Relaxed structures: Imm2 Cu2SnTe3(010) on I-42d AgInS2(103)

5 cells of Cu2SnTe3(010) on 2 of AgInS2(103), with [001] along [010]; the film is strained by −2.7% and −3.9% in the plane and +3.1% along its normal. The learned potential PET-MAD placed the film on the substrate, for up to three pairs of terminations. DFT then relaxed up to 6 Å on each side of the interface, with the rest of the substrate held and the rest of the film rigid, and the same atoms of each slab alone.

The interface (28 Ag, 20 Cu, 28 In, 56 S, 10 Sn and 30 Te atoms), relaxed in r2SCAN+rVV10:
172
Lattice="5.8769 0 0 0 20.9023 0 0 0 48" pbc="T T F"
S 4.721 3.719 6.858
S 1.782 14.171 6.858
S 1.547 10.015 7.354
S 4.486 20.466 7.354
Ag 3.026 5.101 7.711
Ag 0.087 15.552 7.711
Ag 3.476 1.804 7.919
Ag 0.537 12.255 7.919
In 0.421 8.437 8.663
In 3.359 18.888 8.663
S 1.297 6.155 8.946
S 4.236 16.606 8.946
In 5.81 4.017 8.984
In 2.872 14.468 8.984
S 1.451 2.081 9.459
S 4.389 12.532 9.459
Ag 5.552 0.11 9.567
Ag 2.614 10.561 9.567
S 4.431 8.672 10.232
S 1.493 19.123 10.232
Ag 3.158 6.532 10.752
Ag 0.22 16.983 10.752
S 4.449 4.409 11.045
S 1.51 14.86 11.045
In 2.888 2.525 11.424
In 5.827 12.976 11.424
S 4.377 0.564 11.799
S 1.439 11.015 11.799
In 0 9.047 12.232
In 2.938 19.498 12.232
S 1.469 7.104 12.659
S 4.408 17.556 12.659
Ag 0 5.061 13.021
Ag 2.938 15.512 13.021
S 1.529 3.067 13.416
S 4.468 13.519 13.416
Ag 0 1.074 13.811
Ag 2.938 11.525 13.811
S 4.408 9.482 14.173
S 1.469 19.933 14.173
In 2.938 7.539 14.6
In 0 17.99 14.6
S 4.348 5.546 14.994
S 1.409 15.997 14.994
In 2.938 3.553 15.389
In 0 14.004 15.389
S 4.408 1.61 15.816
S 1.469 12.061 15.816
Ag 0 10.018 16.178
Ag 2.938 20.469 16.178
S 1.529 8.024 16.573
S 4.468 18.476 16.573
Ag 0 6.031 16.968
Ag 2.938 16.482 16.968
S 1.469 3.987 17.33
S 4.408 14.438 17.33
In 0 2.045 17.757
In 2.938 12.496 17.757
S 1.409 0.052 18.151
S 4.348 10.503 18.151
In 2.938 8.51 18.546
In 0 18.961 18.546
S 4.408 6.567 18.973
S 1.469 17.018 18.973
Ag 2.938 4.523 19.335
Ag 0 14.975 19.335
S 4.468 2.53 19.73
S 1.529 12.981 19.73
Ag 2.938 0.537 20.124
Ag 0 10.988 20.124
S 1.469 8.944 20.487
S 4.408 19.395 20.487
In 0 7.002 20.914
In 2.938 17.453 20.914
S 1.409 5.009 21.308
S 4.348 15.46 21.308
In 0 3.016 21.703
In 2.938 13.467 21.703
S 1.469 1.073 22.13
S 4.408 11.524 22.13
Ag 2.938 9.48 22.492
Ag 0 19.932 22.492
S 4.468 7.487 22.887
S 1.529 17.938 22.887
Ag 0.11 15.834 23.203
Ag 2.76 5.651 23.398
S 4.294 3.573 23.536
S 1.583 13.845 23.735
In 0.058 11.902 24.049
In 2.889 1.623 24.055
S 4.279 20.515 24.279
S 1.372 9.848 24.533
In 2.979 18.505 24.826
In 5.725 7.905 24.979
S 4.62 16.659 25.21
S 1.23 5.915 25.394
Ag 3.346 14.473 25.508
S 1.17 2.163 25.725
Ag 5.332 4.113 25.8
S 4.752 12.468 26.145
Ag 0.086 20.788 26.135
Ag 3.054 10.416 26.382
S 4.079 8.105 26.907
S 1.754 19.107 26.854
In 0.217 17.25 27.111
In 2.492 6.202 27.518
S 1.94 15.422 27.527
In 0.646 13.313 27.737
S 4.03 0.34 27.818
S 3.841 4.147 27.786
In 2.375 2.083 27.854
S 2.069 11.454 28.456
Cu 5.087 7.859 28.892
Cu 3.007 15.943 29.421
Te 4.736 17.902 29.446
Te 5.73 10.226 29.612
Te 0.148 1.646 29.673
Te 0.653 5.977 29.709
Cu 4.891 3.952 29.778
Cu 3.712 11.864 29.913
Te 4.851 14.112 29.853
Cu 4.419 20.433 29.871
Te 3.827 8.435 31.159
Sn 0.733 18.709 31.601
Te 3.417 4.04 31.935
Te 2.447 16.334 31.92
Sn 1.551 1.952 32.042
Sn 0.784 14.089 32.026
Te 3.131 20.531 32.043
Sn 1.103 9.494 32.064
Te 2.622 11.962 32.225
Sn 1.846 6.485 32.416
Cu 4.002 7.907 33.946
Cu 3.949 16.371 34.028
Te 5.663 1.697 34.246
Cu 4.114 12.128 34.242
Te 5.527 18.333 34.236
Cu 4.254 3.766 34.326
Te 5.577 5.925 34.269
Cu 4.247 20.489 34.335
Te 5.4 10.01 34.419
Te 5.339 14.286 34.422
Te 2.538 3.8 36.196
Te 2.538 7.98 36.196
Te 2.538 12.161 36.196
Te 2.538 16.341 36.196
Te 2.538 20.522 36.196
Cu 1.155 1.711 36.318
Cu 1.155 5.891 36.318
Cu 1.155 10.072 36.318
Cu 1.155 14.252 36.318
Cu 1.155 18.433 36.318
Te 5.79 1.709 38.538
Te 5.79 5.89 38.538
Te 5.79 10.07 38.538
Te 5.79 14.251 38.538
Te 5.79 18.431 38.538
Sn 3.899 3.798 38.644
Sn 3.899 7.978 38.644
Sn 3.899 12.159 38.644
Sn 3.899 16.339 38.644
Sn 3.899 20.52 38.644
Cu 1.631 1.711 40.361
Cu 1.631 5.891 40.361
Cu 1.631 10.072 40.361
Cu 1.631 14.252 40.361
Cu 1.631 18.433 40.361
Te 2.76 3.799 41.147
Te 2.76 7.98 41.147
Te 2.76 12.16 41.147
Te 2.76 16.34 41.147
Te 2.76 20.521 41.147

The strained slab of Imm2 Cu2SnTe3(010) alone (20 Cu, 10 Sn and 30 Te atoms), relaxed in r2SCAN+rVV10:
60
Lattice="5.8769 0 0 0 20.9023 0 0 0 25.6" pbc="T T F"
Te 5.704 1.681 6.928
Te 5.704 5.861 6.928
Te 5.704 10.041 6.928
Te 5.704 14.222 6.928
Te 5.704 18.402 6.928
Cu 4.596 3.771 7.74
Cu 4.596 7.951 7.74
Cu 4.596 12.132 7.74
Cu 4.596 16.312 7.74
Cu 4.596 20.493 7.74
Sn 1.009 1.682 9.404
Sn 1.009 5.863 9.404
Sn 1.009 10.043 9.404
Sn 1.009 14.224 9.404
Sn 1.009 18.404 9.404
Te 2.896 3.772 9.564
Te 2.896 7.953 9.564
Te 2.896 12.133 9.564
Te 2.896 16.314 9.564
Te 2.896 20.494 9.564
Te 5.529 1.677 11.835
Cu 4.144 3.767 11.778
Te 5.529 5.857 11.835
Cu 4.144 7.947 11.778
Te 5.529 10.038 11.835
Cu 4.144 12.128 11.778
Te 5.529 14.218 11.835
Cu 4.144 16.308 11.778
Te 5.529 18.398 11.835
Cu 4.144 20.489 11.778
Te 2.564 3.76 13.75
Te 2.564 7.941 13.75
Te 2.564 12.121 13.75
Te 2.564 16.302 13.75
Te 2.564 20.482 13.75
Cu 1.18 1.671 13.872
Cu 1.18 5.852 13.872
Cu 1.18 10.032 13.872
Cu 1.18 14.213 13.872
Cu 1.18 18.393 13.872
Te 5.816 1.669 16.093
Te 5.816 5.85 16.093
Te 5.816 10.03 16.093
Te 5.816 14.211 16.093
Te 5.816 18.391 16.093
Sn 3.924 3.758 16.199
Sn 3.924 7.939 16.199
Sn 3.924 12.119 16.199
Sn 3.924 16.3 16.199
Sn 3.924 20.48 16.199
Cu 1.657 1.671 17.916
Cu 1.657 5.852 17.916
Cu 1.657 10.032 17.916
Cu 1.657 14.213 17.916
Cu 1.657 18.393 17.916
Te 2.786 3.76 18.701
Te 2.786 7.94 18.701
Te 2.786 12.12 18.701
Te 2.786 16.301 18.701
Te 2.786 20.481 18.701

The interface (28 Ag, 20 Cu, 28 In, 56 S, 10 Sn and 30 Te atoms), relaxed in r2SCAN+rVV10:
172
Lattice="5.8769 0 0 0 20.9023 0 0 0 50.4" pbc="T T F"
S 1.687 5.009 7.681
S 4.625 15.46 7.681
S 1.336 1.138 8.734
S 4.275 11.589 8.734
In 0.487 3.474 8.922
In 3.425 13.925 8.922
S 4.294 7.694 9.839
S 1.356 18.145 9.839
Ag 2.468 5.723 9.856
Ag 5.406 16.174 9.856
In 3.244 9.854 10.042
In 0.306 20.305 10.042
S 4.49 3.738 10.498
S 1.551 14.189 10.498
Ag 2.836 1.82 10.678
Ag 5.774 12.271 10.678
S 1.237 10.121 11.374
S 4.175 20.572 11.374
In 5.851 7.966 11.71
In 2.912 18.417 11.71
S 1.448 6.047 12.14
S 4.386 16.498 12.14
In 5.843 4.077 12.521
In 2.905 14.528 12.521
S 1.491 2.157 12.902
S 4.429 12.608 12.902
Ag 0.004 0.099 13.23
Ag 2.943 10.55 13.23
S 4.468 8.562 13.704
S 1.529 19.013 13.704
Ag 2.938 6.568 14.098
Ag 0 17.02 14.098
S 4.408 4.524 14.46
S 1.469 14.976 14.46
In 2.938 2.582 14.887
In 0 13.033 14.887
S 4.348 0.589 15.282
S 1.409 11.04 15.282
In 0 9.047 15.677
In 2.938 19.498 15.677
S 1.469 7.104 16.104
S 4.408 17.556 16.104
Ag 0 5.061 16.466
Ag 2.938 15.512 16.466
S 1.529 3.067 16.86
S 4.468 13.519 16.86
Ag 0 1.074 17.255
Ag 2.938 11.525 17.255
S 4.408 9.482 17.617
S 1.469 19.933 17.617
In 2.938 7.539 18.044
In 0 17.99 18.044
S 4.348 5.546 18.439
S 1.409 15.997 18.439
In 2.938 3.553 18.833
In 0 14.004 18.833
S 4.408 1.61 19.26
S 1.469 12.061 19.26
Ag 0 10.018 19.623
Ag 2.938 20.469 19.623
S 1.529 8.024 20.017
S 4.468 18.476 20.017
Ag 0 6.031 20.412
Ag 2.938 16.482 20.412
S 1.469 3.987 20.774
S 4.408 14.438 20.774
In 0 2.045 21.201
In 2.938 12.496 21.201
S 1.409 0.052 21.596
S 4.348 10.503 21.596
In 2.938 8.51 21.99
In 0 18.961 21.99
S 4.408 6.567 22.417
S 1.469 17.018 22.417
Ag 2.938 4.523 22.779
Ag 0 14.975 22.779
S 4.468 2.53 23.174
S 1.529 12.981 23.174
Ag 2.938 0.537 23.569
Ag 0 10.988 23.569
S 1.469 8.944 23.931
S 4.408 19.395 23.931
In 0 7.002 24.358
In 2.938 17.453 24.358
S 1.544 5.106 24.794
S 4.309 15.463 24.865
In 0.08 3.162 25.047
In 2.783 13.511 25.258
S 4.236 11.515 25.495
Ag 0.505 20.002 25.469
S 1.616 1.285 25.57
Ag 2.945 9.363 26.032
S 1.336 17.781 26.255
S 4.541 7.398 26.378
Ag 2.888 5.542 26.955
S 1.067 13.975 27.029
S 4.716 3.595 27.14
Ag 5.269 16.058 27.244
In 3.332 1.61 27.346
S 4.556 20.352 27.346
In 5.554 11.944 27.548
S 1.182 9.939 27.818
In 2.743 18.808 27.998
In 0.183 7.701 28.384
Ag 0.645 20.716 28.82
Ag 0.717 3.352 28.923
S 1.619 5.721 29.084
Ag 2.311 14.851 29.063
S 3.753 16.921 29.115
S 3.867 12.734 29.203
S 2.289 1.462 29.551
Ag 2.742 10.571 29.79
Te 3.958 8.089 30.159
Cu 3.114 5.767 30.811
Cu 4.792 13.438 31.116
Te 0.252 15.595 31.084
Cu 4.507 17.604 31.139
Cu 3.891 1.323 31.172
Te 4.95 3.666 31.163
Te 5.336 20.029 31.238
Te 0.417 11.36 31.375
Cu 4.885 9.412 32.035
Sn 0.785 7.787 33.194
Sn 0.844 3.481 33.343
Te 2.707 5.597 33.407
Te 3.451 13.711 33.41
Te 3.104 17.899 33.378
Te 2.791 1.342 33.503
Sn 1.112 19.988 33.467
Sn 1.405 15.676 33.556
Sn 1.628 11.625 33.772
Te 3.174 9.338 33.9
Cu 4.122 5.438 35.604
Cu 4.188 1.26 35.671
Cu 4.244 17.963 35.687
Cu 4.35 13.791 35.809
Te 5.569 3.366 35.881
Te 5.754 7.364 35.867
Te 5.734 11.681 35.919
Te 5.72 15.901 35.875
Te 5.617 20.076 35.893
Cu 4.497 9.509 36.054
Te 2.723 1.229 37.771
Te 2.723 5.41 37.771
Te 2.723 9.59 37.771
Te 2.723 13.77 37.771
Te 2.723 17.951 37.771
Cu 1.339 3.318 37.893
Cu 1.339 7.499 37.893
Cu 1.339 11.679 37.893
Cu 1.339 15.859 37.893
Cu 1.339 20.04 37.893
Te 0.098 3.32 40.114
Te 0.098 7.5 40.114
Te 0.098 11.681 40.114
Te 0.098 15.861 40.114
Te 0.098 20.041 40.114
Sn 4.083 1.231 40.22
Sn 4.083 5.411 40.22
Sn 4.083 9.592 40.22
Sn 4.083 13.772 40.22
Sn 4.083 17.953 40.22
Cu 1.816 3.318 41.937
Cu 1.816 7.499 41.937
Cu 1.816 11.679 41.937
Cu 1.816 15.859 41.937
Cu 1.816 20.04 41.937
Te 2.945 1.23 42.722
Te 2.945 5.41 42.722
Te 2.945 9.591 42.722
Te 2.945 13.771 42.722
Te 2.945 17.951 42.722
